Relaxed surfaces of NbWB2 (Amm2)

Miller indices refer to the conventional cell with roughly a = 3.1 Å, b = 3.2 Å, c = 8.6 Å. A slab's termination, or an adsorbate's site, needn't be the most stable one. Unless it was free, the lattice is the bulk crystal's, which may come from another functional.

A (001) slab (4 B, 2 Nb and 2 W atoms), relaxed in RPBE with the first 4 atoms held:
8
Lattice="3.1446 0 0 0 3.2549 0 0 0 22.4014" pbc="T T F"
B 0 0 6.346
W 1.572 1.627 6.838
Nb 0 0 8.673
B 1.572 1.627 9.436
B 0 1.627 10.53
W 1.572 0 11.178
Nb 0 1.627 13.078
B 1.572 0 13.473

A (001) slab (4 B, 2 Nb and 2 W atoms), relaxed in RPBE with the first 4 atoms held:
8
Lattice="3.1446 0 0 0 3.2549 0 0 0 22.4014" pbc="T T F"
B 1.572 0 6.43
Nb 0 1.627 6.835
W 1.572 0 8.722
B 0 1.627 9.436
B 1.572 1.627 10.526
Nb 0 0 11.231
W 1.572 1.627 13.068
B 0 0 13.557

A (001) slab with CO added as an adsorbate (16 B, 1 C, 8 Nb, 1 O and 8 W atoms), relaxed in RPBE with the first 16 atoms held:
34
Lattice="0 6.5097 0 -6.2893 -3.2549 0 0 0 22.4014" pbc="T T F"
B -4.717 0 6.43
B -1.572 0 6.43
B -4.717 3.255 6.43
B -1.572 3.255 6.43
Nb -3.145 -1.627 6.835
Nb -3.145 1.627 6.835
Nb 0 1.627 6.835
Nb 0 4.882 6.835
W -4.717 0 8.722
W -1.572 0 8.722
W -4.717 3.255 8.722
W -1.572 3.255 8.722
B -3.145 -1.627 9.436
B -3.145 1.627 9.436
B 0 1.627 9.436
B 0 4.882 9.436
B -4.717 -1.627 10.46
B -4.717 1.627 10.529
B -1.592 1.627 10.536
B -1.553 4.882 10.536
Nb -6.285 -3.244 11.237
Nb -6.285 -0.011 11.237
Nb -3.149 -0.011 11.237
Nb -3.149 3.266 11.237
W -4.717 1.627 13.051
W -1.572 1.627 13.064
W -1.573 4.882 13.064
W -4.717 -1.628 13.333
B -3.125 0.022 13.573
B -3.125 3.232 13.573
B -0.02 3.277 13.573
B -0.02 6.487 13.573
C -4.717 -1.628 15.351
O -4.717 -1.628 16.509

A (001) slab with CO added as an adsorbate (16 B, 1 C, 8 Nb, 1 O and 8 W atoms), relaxed in RPBE with the first 16 atoms held:
34
Lattice="0 6.5097 0 -6.2893 -3.2549 0 0 0 22.4014" pbc="T T F"
B -3.145 0 6.346
B 0 0 6.346
B -3.145 3.255 6.346
B 0 3.255 6.346
W -4.717 -1.627 6.838
W -4.717 1.627 6.838
W -1.572 1.627 6.838
W -1.572 4.882 6.838
Nb -3.145 0 8.673
Nb 0 0 8.673
Nb -3.145 3.255 8.673
Nb 0 3.255 8.673
B -4.717 -1.627 9.436
B -4.717 1.627 9.436
B -1.572 1.627 9.436
B -1.572 4.882 9.436
B -3.155 1.628 10.529
B 0 1.628 10.517
B -3.134 4.882 10.529
B 0 4.882 10.532
W -4.72 -0.007 11.18
W -1.569 0.008 11.18
W -1.569 3.247 11.18
W -4.72 3.263 11.18
Nb -3.146 -1.627 13.072
Nb -3.144 1.628 13.072
Nb 0 4.883 13.064
Nb 0 1.628 13.215
B -4.705 0.013 13.473
B -1.584 -0.012 13.473
B -4.705 3.242 13.473
B -1.584 3.268 13.473
C 0 1.625 15.376
O 0 1.622 16.528
